Relaxed crystal structures

GeV3O9 (P-1), relaxed in r2SCAN+U:
{"group": "P-1", "cell": {"a": 6.49, "b": 6.489, "c": 8.435, "alpha": 90.24, "beta": 88.6, "gamma": 101.74}, "sites": [["Ge", "2i", 0.7073, 0.2908, 0.0447], ["V", "2i", 0.1968, 0.1901, 0.0434], ["V", "2i", 0.1684, 0.1835, 0.5639], ["V", "2i", 0.699, 0.2942, 0.4508], ["O", "2i", 0.2155, 0.155, 0.2268], ["O", "2i", 0.1407, 0.2092, 0.7504], ["O", "2i", 0.8809, 0.1183, 0.0184], ["O", "2i", 0.8756, 0.1231, 0.4842], ["O", "2i", 0.8065, 0.5347, 0.9588], ["O", "2i", 0.4595, 0.2005, 0.9643], ["O", "2i", 0.7939, 0.5341, 0.5219], ["O", "2i", 0.4662, 0.1998, 0.5387], ["O", "2i", 0.6691, 0.3169, 0.2491]]}
